Relaxed structures from a DFT study of SiIOC(CH3)(CHC(CH3)(O)) adsorbed on Si-terminated PtSi(011) (axes b < a < c)

They can include metastable forms and reference structures, such as a clean host or a free molecule. Learned potentials proposed many of the starting structures, and made any amorphous part.

A slab (C5H7IO2Pt48Si49), relaxed in rev-vdW-DF2 with the first 48 atoms held:
112
Lattice="13.2958 0 0 -5.9615 11.8844 0 0 0 25" pbc="T T F"
Si 6.135 1.099 6
Si 12.101 1.52 6
Si 1.321 4.07 6
Si 7.286 4.491 6
Si -3.494 7.041 6
Si 2.472 7.462 6
Si 4.988 10.012 6
Si -2.342 10.433 6
Pt 3.877 0.831 6.859
Pt 8.06 2.352 6.859
Pt -0.938 3.802 6.859
Pt 3.245 5.323 6.859
Pt 7.544 6.773 6.859
Pt -1.569 8.294 6.859
Pt 2.729 9.744 6.859
Pt 6.912 11.265 6.859
Pt 10.164 0.376 7.21
Pt 1.167 1.826 7.21
Pt 5.35 3.347 7.21
Pt 9.648 4.797 7.21
Pt 0.535 6.318 7.21
Pt 4.834 7.768 7.21
Pt -4.279 9.289 7.21
Pt 0.019 10.739 7.21
Si 7.906 0.108 8.069
Si 10.422 2.658 8.069
Si 3.091 3.079 8.069
Si 5.607 5.629 8.069
Si -1.723 6.051 8.069
Si 0.793 8.601 8.069
Si 6.758 9.022 8.069
Si -4.021 11.572 8.069
Si 4.608 0.151 9.099
Si 7.124 2.701 9.099
Si -0.206 3.122 9.099
Si 2.31 5.672 9.099
Si 8.275 6.093 9.099
Si -2.505 8.643 9.099
Si 3.461 9.065 9.099
Si 5.977 11.615 9.099
Pt 0.567 0.984 9.958
Pt 4.866 2.433 9.958
Pt 9.049 3.955 9.958
Pt 0.051 5.405 9.958
Pt 4.234 6.926 9.958
Pt 8.533 8.376 9.958
Pt -0.58 9.897 9.958
Pt 3.719 11.347 9.958
Pt 6.95 0.465 10.265
Pt 11.177 1.971 10.268
Pt 2.127 3.436 10.263
Pt 6.378 4.945 10.265
Pt -2.678 6.415 10.252
Pt 1.545 7.909 10.257
Pt 5.796 9.385 10.277
Pt -3.27 10.875 10.273
Si 4.113 4.632 11.036
Si 2.836 1.29 11.111
Si 8.947 1.627 11.121
Si -1.969 4.273 11.119
Si 6.534 7.251 11.131
Si -0.688 7.581 11.116
Si 1.695 10.207 11.127
Si 7.787 10.563 11.121
Si -0.428 1.234 12.287
Si 5.526 1.578 12.291
Si 8.054 4.144 12.275
Si 0.686 4.616 12.282
Si 3.244 7.182 12.297
Si 9.171 7.579 12.29
Si -1.59 10.128 12.289
Si 4.394 10.532 12.281
Pt 5.674 3.893 12.949
Pt 10.536 0.97 13.037
Pt 10.023 5.379 12.999
Pt 0.908 6.925 13.04
Pt 1.541 2.429 13.087
Pt 3.004 4.891 13.112
Pt 5.238 8.329 13.09
Pt -3.926 9.878 13.059
Pt 0.397 11.314 13.065
Pt 3.55 0.423 13.211
Pt 7.827 1.874 13.201
Pt -1.243 3.394 13.21
Pt 7.262 6.273 13.247
Pt -1.806 7.835 13.192
Pt 2.444 9.336 13.209
Pt 6.675 10.854 13.216
Si 3.773 2.775 14.076
Si 4.987 6.01 14.109
Si 1.275 0.19 14.179
Si 9.773 3.12 14.169
Si -1.013 5.688 14.171
Si 7.473 8.798 14.205
Si 0.144 9.056 14.167
Si 2.686 11.623 14.184
Si 7.512 6.924 15.568
O 3.958 2.893 15.727
H 6.089 1.325 16.122
C 5.074 5.835 16.068
C 5.138 3.223 16.372
O 6.096 6.807 16.44
H 3.454 7.238 16.418
C 5.601 4.482 16.495
H 2.982 5.514 16.487
C 3.771 6.236 16.745
C 5.83 2.026 16.936
H 6.54 4.558 17.049
I 9.392 6.34 17.061
H 6.747 2.301 17.47
H 5.156 1.488 17.621
H 3.904 6.239 17.837

A slab (C5H7IO2Pt48Si49), relaxed in rev-vdW-DF2 with the first 48 atoms held:
112
Lattice="13.2958 0 0 -5.9615 11.8844 0 0 0 25" pbc="T T F"
Si 6.135 1.099 6
Si 12.101 1.52 6
Si 1.321 4.07 6
Si 7.286 4.491 6
Si -3.494 7.041 6
Si 2.472 7.462 6
Si 4.988 10.012 6
Si -2.342 10.433 6
Pt 3.877 0.831 6.859
Pt 8.06 2.352 6.859
Pt -0.938 3.802 6.859
Pt 3.245 5.323 6.859
Pt 7.544 6.773 6.859
Pt -1.569 8.294 6.859
Pt 2.729 9.744 6.859
Pt 6.912 11.265 6.859
Pt 10.164 0.376 7.21
Pt 1.167 1.826 7.21
Pt 5.35 3.347 7.21
Pt 9.648 4.797 7.21
Pt 0.535 6.318 7.21
Pt 4.834 7.768 7.21
Pt -4.279 9.289 7.21
Pt 0.019 10.739 7.21
Si 7.906 0.108 8.069
Si 10.422 2.658 8.069
Si 3.091 3.079 8.069
Si 5.607 5.629 8.069
Si -1.723 6.051 8.069
Si 0.793 8.601 8.069
Si 6.758 9.022 8.069
Si -4.021 11.572 8.069
Si 4.608 0.151 9.099
Si 7.124 2.701 9.099
Si -0.206 3.122 9.099
Si 2.31 5.672 9.099
Si 8.275 6.093 9.099
Si -2.505 8.643 9.099
Si 3.461 9.065 9.099
Si 5.977 11.615 9.099
Pt 0.567 0.984 9.958
Pt 4.866 2.433 9.958
Pt 9.049 3.955 9.958
Pt 0.051 5.405 9.958
Pt 4.234 6.926 9.958
Pt 8.533 8.376 9.958
Pt -0.58 9.897 9.958
Pt 3.719 11.347 9.958
Pt 6.95 0.448 10.253
Pt 11.199 1.969 10.27
Pt 2.126 3.442 10.27
Pt 6.338 4.933 10.344
Pt -2.676 6.41 10.273
Pt 1.55 7.908 10.261
Pt 5.803 9.378 10.258
Pt -3.271 10.883 10.256
Si 8.947 1.651 11.044
Si 2.827 1.296 11.093
Si -1.956 4.272 11.127
Si 4.083 4.654 11.099
Si -0.684 7.584 11.124
Si 1.71 10.194 11.121
Si 7.794 10.55 11.125
Si 6.505 7.247 11.153
Si 5.518 1.631 12.23
Si 8.061 4.226 12.24
Si -0.427 1.226 12.295
Si 0.72 4.642 12.282
Si 3.246 7.187 12.301
Si 9.203 7.594 12.3
Si -1.575 10.112 12.293
Si 4.405 10.557 12.299
Pt 10.54 0.982 13.031
Pt 0.927 6.956 13.037
Pt -3.896 9.913 13.034
Pt 1.52 2.444 13.054
Pt 10.013 5.376 13.06
Pt 5.219 8.383 13.06
Pt 0.394 11.305 13.052
Pt 3.571 0.427 13.17
Pt 7.813 1.858 13.18
Pt -1.217 3.421 13.227
Pt 5.807 3.994 13.236
Pt 3.026 4.896 13.207
Pt 7.268 6.401 13.242
Pt -1.807 7.823 13.204
Pt 6.701 10.827 13.212
Pt 2.444 9.387 13.251
Si 3.758 2.727 14.022
Si 9.812 3.1 14.128
Si 2.695 11.695 14.136
Si 1.299 0.171 14.209
Si -0.961 5.702 14.157
Si 7.506 8.689 14.187
Si 0.138 9.074 14.173
Si 4.94 6.161 14.252
Si 6.819 2.812 15.086
O 2.771 11.86 15.802
C 9.356 3.105 16.05
O 7.909 3.135 16.277
H 9.435 5.26 16.302
H 5.132 10.753 16.367
C 9.78 0.544 16.5
C 10.012 1.873 16.619
I 4.813 2.12 16.584
H 10.988 4.435 16.6
C 9.898 4.359 16.73
C 4.677 11.391 17.147
H 10.895 2.106 17.221
H 5.478 11.837 17.748
H 9.673 4.316 17.807
H 4.064 10.735 17.784

A slab (C5H7IO2Pt48Si49), relaxed in rev-vdW-DF2 with the first 48 atoms held:
112
Lattice="13.2958 0 0 -5.9615 11.8844 0 0 0 25" pbc="T T F"
Si 6.135 1.099 6
Si 12.101 1.52 6
Si 1.321 4.07 6
Si 7.286 4.491 6
Si -3.494 7.041 6
Si 2.472 7.462 6
Si 4.988 10.012 6
Si -2.342 10.433 6
Pt 3.877 0.831 6.859
Pt 8.06 2.352 6.859
Pt -0.938 3.802 6.859
Pt 3.245 5.323 6.859
Pt 7.544 6.773 6.859
Pt -1.569 8.294 6.859
Pt 2.729 9.744 6.859
Pt 6.912 11.265 6.859
Pt 10.164 0.376 7.21
Pt 1.167 1.826 7.21
Pt 5.35 3.347 7.21
Pt 9.648 4.797 7.21
Pt 0.535 6.318 7.21
Pt 4.834 7.768 7.21
Pt -4.279 9.289 7.21
Pt 0.019 10.739 7.21
Si 7.906 0.108 8.069
Si 10.422 2.658 8.069
Si 3.091 3.079 8.069
Si 5.607 5.629 8.069
Si -1.723 6.051 8.069
Si 0.793 8.601 8.069
Si 6.758 9.022 8.069
Si -4.021 11.572 8.069
Si 4.608 0.151 9.099
Si 7.124 2.701 9.099
Si -0.206 3.122 9.099
Si 2.31 5.672 9.099
Si 8.275 6.093 9.099
Si -2.505 8.643 9.099
Si 3.461 9.065 9.099
Si 5.977 11.615 9.099
Pt 0.567 0.984 9.958
Pt 4.866 2.433 9.958
Pt 9.049 3.955 9.958
Pt 0.051 5.405 9.958
Pt 4.234 6.926 9.958
Pt 8.533 8.376 9.958
Pt -0.58 9.897 9.958
Pt 3.719 11.347 9.958
Pt 6.929 0.452 10.324
Pt 11.188 1.963 10.262
Pt 2.136 3.446 10.271
Pt 6.356 4.944 10.261
Pt -2.686 6.412 10.267
Pt 1.547 7.903 10.274
Pt 5.803 9.385 10.258
Pt -3.269 10.879 10.254
Si 8.932 1.656 11.045
Si 2.836 1.298 11.108
Si -1.954 4.276 11.111
Si 4.123 4.617 11.117
Si 6.51 7.245 11.127
Si -0.694 7.584 11.102
Si 1.724 10.202 11.096
Si 7.799 10.549 11.121
Si -0.432 1.221 12.277
Si 5.493 1.682 12.264
Si 8.041 4.251 12.283
Si 0.719 4.612 12.279
Si 3.24 7.179 12.273
Si 9.201 7.591 12.293
Si -1.557 10.139 12.31
Si 4.377 10.544 12.298
Pt 10.511 0.977 13.002
Pt 5.717 3.977 13.037
Pt -3.897 9.9 13.036
Pt 7.83 1.972 13.106
Pt 1.539 2.433 13.053
Pt 10.029 5.389 13.074
Pt 0.93 6.89 13.075
Pt 5.207 8.379 13.054
Pt 3.559 0.445 13.187
Pt -1.221 3.399 13.199
Pt 3.021 4.889 13.202
Pt 7.242 6.39 13.223
Pt -1.78 7.825 13.204
Pt 2.41 9.367 13.197
Pt 6.684 10.819 13.201
Pt 0.369 11.454 13.199
Si 9.827 3.092 14.078
Si 2.667 11.722 14.107
Si 1.278 0.177 14.165
Si 3.808 2.75 14.177
Si -0.984 5.661 14.173
Si 4.954 6.125 14.186
Si 7.495 8.68 14.17
Si 0.183 8.918 14.19
Si 0.091 10.801 15.508
O 9.629 2.986 15.73
H 7.512 4.591 16.043
C 8.471 0.054 16.054
C 8.418 2.674 16.325
C 7.931 1.42 16.424
O 1.468 10.987 16.42
H 10.548 0.382 16.532
H 4.107 10.543 16.512
C 3.785 11.558 16.791
H 6.96 1.36 16.925
C 7.72 3.879 16.862
I -1.817 11.436 16.953
H 6.774 3.617 17.352
H 8.371 4.4 17.581
H 3.616 11.597 17.878

A slab (C5H7IO2Pt48Si49), relaxed in rev-vdW-DF2 with the first 48 atoms held:
112
Lattice="13.2958 0 0 -5.9615 11.8844 0 0 0 25" pbc="T T F"
Si 6.135 1.099 6
Si 12.101 1.52 6
Si 1.321 4.07 6
Si 7.286 4.491 6
Si -3.494 7.041 6
Si 2.472 7.462 6
Si 4.988 10.012 6
Si -2.342 10.433 6
Pt 3.877 0.831 6.859
Pt 8.06 2.352 6.859
Pt -0.938 3.802 6.859
Pt 3.245 5.323 6.859
Pt 7.544 6.773 6.859
Pt -1.569 8.294 6.859
Pt 2.729 9.744 6.859
Pt 6.912 11.265 6.859
Pt 10.164 0.376 7.21
Pt 1.167 1.826 7.21
Pt 5.35 3.347 7.21
Pt 9.648 4.797 7.21
Pt 0.535 6.318 7.21
Pt 4.834 7.768 7.21
Pt -4.279 9.289 7.21
Pt 0.019 10.739 7.21
Si 7.906 0.108 8.069
Si 10.422 2.658 8.069
Si 3.091 3.079 8.069
Si 5.607 5.629 8.069
Si -1.723 6.051 8.069
Si 0.793 8.601 8.069
Si 6.758 9.022 8.069
Si -4.021 11.572 8.069
Si 4.608 0.151 9.099
Si 7.124 2.701 9.099
Si -0.206 3.122 9.099
Si 2.31 5.672 9.099
Si 8.275 6.093 9.099
Si -2.505 8.643 9.099
Si 3.461 9.065 9.099
Si 5.977 11.615 9.099
Pt 0.567 0.984 9.958
Pt 4.866 2.433 9.958
Pt 9.049 3.955 9.958
Pt 0.051 5.405 9.958
Pt 4.234 6.926 9.958
Pt 8.533 8.376 9.958
Pt -0.58 9.897 9.958
Pt 3.719 11.347 9.958
Pt 6.952 0.469 10.261
Pt 11.175 1.966 10.264
Pt 2.138 3.438 10.252
Pt 6.355 4.934 10.261
Pt -2.672 6.411 10.264
Pt 1.546 7.904 10.261
Pt 5.793 9.401 10.255
Pt -3.27 10.866 10.269
Si 6.533 7.247 11.033
Si 2.855 1.287 11.121
Si 8.949 1.63 11.128
Si -1.963 4.266 11.116
Si 4.1 4.633 11.132
Si -0.687 7.58 11.126
Si 1.691 10.21 11.12
Si 7.793 10.562 11.124
Si -0.418 1.207 12.29
Si 5.553 1.622 12.276
Si 8.059 4.15 12.275
Si 0.726 4.601 12.285
Si 3.21 7.153 12.295
Si 9.216 7.574 12.284
Si -1.596 10.126 12.3
Si 4.386 10.556 12.283
Pt 1.574 2.414 13.024
Pt 5.703 3.933 13.002
Pt 10.03 5.383 13.031
Pt 0.888 6.917 13.039
Pt 5.216 8.349 12.973
Pt 0.394 11.33 13.047
Pt 10.555 0.962 13.051
Pt 7.255 6.345 13.086
Pt -3.93 9.85 13.1
Pt 3.582 0.408 13.232
Pt 7.851 1.88 13.215
Pt -1.224 3.374 13.189
Pt -1.793 7.837 13.217
Pt 2.43 9.333 13.196
Pt 6.701 10.81 13.228
Pt 3.006 4.909 13.329
Si 1.291 0.18 14.144
Si 5.021 6.141 14.083
Si 7.396 8.623 14.108
Si 3.921 2.651 14.192
Si 9.795 3.126 14.179
Si -1.012 5.662 14.157
Si 0.152 9.086 14.176
Si 2.679 11.614 14.18
Si 3.173 4.285 15.679
O 7.361 8.324 15.75
C 4.987 6.328 16.022
H 9.562 6.809 16.02
H 3.252 7.633 16.113
H 4.817 8.49 16.184
C 7.461 7.063 16.337
C 6.424 6.205 16.46
C 4.279 7.589 16.508
O 4.268 5.174 16.554
H 6.658 5.248 16.931
C 8.834 6.787 16.85
I 1.269 3.786 17.152
H 8.892 5.809 17.343
H 4.239 7.574 17.609
H 9.135 7.572 17.562

A slab (C5H7IO2Pt48Si49), relaxed in rev-vdW-DF2 with the first 48 atoms held:
112
Lattice="13.2958 0 0 -5.9615 11.8844 0 0 0 25" pbc="T T F"
Si 6.135 1.099 6
Si 12.101 1.52 6
Si 1.321 4.07 6
Si 7.286 4.491 6
Si -3.494 7.041 6
Si 2.472 7.462 6
Si 4.988 10.012 6
Si -2.342 10.433 6
Pt 3.877 0.831 6.859
Pt 8.06 2.352 6.859
Pt -0.938 3.802 6.859
Pt 3.245 5.323 6.859
Pt 7.544 6.773 6.859
Pt -1.569 8.294 6.859
Pt 2.729 9.744 6.859
Pt 6.912 11.265 6.859
Pt 10.164 0.376 7.21
Pt 1.167 1.826 7.21
Pt 5.35 3.347 7.21
Pt 9.648 4.797 7.21
Pt 0.535 6.318 7.21
Pt 4.834 7.768 7.21
Pt -4.279 9.289 7.21
Pt 0.019 10.739 7.21
Si 7.906 0.108 8.069
Si 10.422 2.658 8.069
Si 3.091 3.079 8.069
Si 5.607 5.629 8.069
Si -1.723 6.051 8.069
Si 0.793 8.601 8.069
Si 6.758 9.022 8.069
Si -4.021 11.572 8.069
Si 4.608 0.151 9.099
Si 7.124 2.701 9.099
Si -0.206 3.122 9.099
Si 2.31 5.672 9.099
Si 8.275 6.093 9.099
Si -2.505 8.643 9.099
Si 3.461 9.065 9.099
Si 5.977 11.615 9.099
Pt 0.567 0.984 9.958
Pt 4.866 2.433 9.958
Pt 9.049 3.955 9.958
Pt 0.051 5.405 9.958
Pt 4.234 6.926 9.958
Pt 8.533 8.376 9.958
Pt -0.58 9.897 9.958
Pt 3.719 11.347 9.958
Pt 11.172 1.948 10.245
Pt 6.956 0.473 10.277
Pt 2.148 3.435 10.259
Pt 6.356 4.929 10.252
Pt -2.687 6.402 10.338
Pt 1.536 7.911 10.27
Pt 5.807 9.396 10.284
Pt -3.265 10.874 10.265
Si -1.921 4.249 11.021
Si 2.854 1.29 11.127
Si 8.946 1.628 11.129
Si 4.133 4.61 11.13
Si 6.493 7.235 11.089
Si 1.708 10.211 11.123
Si 7.794 10.577 11.117
Si -0.699 7.606 11.194
Si 0.781 4.594 12.242
Si 9.234 7.577 12.185
Si -0.4 1.205 12.282
Si 5.55 1.638 12.296
Si 8.043 4.178 12.286
Si 3.266 7.159 12.297
Si -1.536 10.129 12.298
Si 4.396 10.559 12.301
Pt 10.552 0.984 13.049
Pt 1.573 2.424 13.046
Pt -3.859 9.849 13.012
Pt -1.218 3.396 13.1
Pt 5.738 3.942 13.052
Pt 0.921 6.903 13.061
Pt 5.235 8.371 13.082
Pt 0.429 11.353 13.05
Pt 3.592 0.402 13.203
Pt 3.05 4.873 13.225
Pt 10.018 5.415 13.18
Pt 7.26 6.362 13.16
Pt 2.452 9.322 13.201
Pt 6.716 10.839 13.228
Pt 7.879 1.92 13.25
Pt -1.765 7.87 13.462
Si 7.498 8.682 13.991
Si 9.851 3.12 14.144
Si -0.822 5.58 14.096
Si 1.329 0.178 14.202
Si 3.832 2.7 14.186
Si 4.981 6.105 14.204
Si 0.214 9.141 14.21
Si 2.706 11.621 14.196
Si -3.066 6.792 15.156
O 9.966 3.254 15.816
H 11.247 0.895 16.112
C -1.053 5.373 16.06
C 11.205 3.013 16.39
C -1.093 3.923 16.447
O -2.31 6.03 16.416
H 1.045 5.659 16.544
H 0.092 7.164 16.524
I 8.367 7.94 16.548
C 0.069 6.099 16.796
C 11.327 1.628 16.935
H -0.167 3.559 16.9
H 12.282 1.477 17.454
H 10.497 1.426 17.629
H -0.093 6.013 17.883
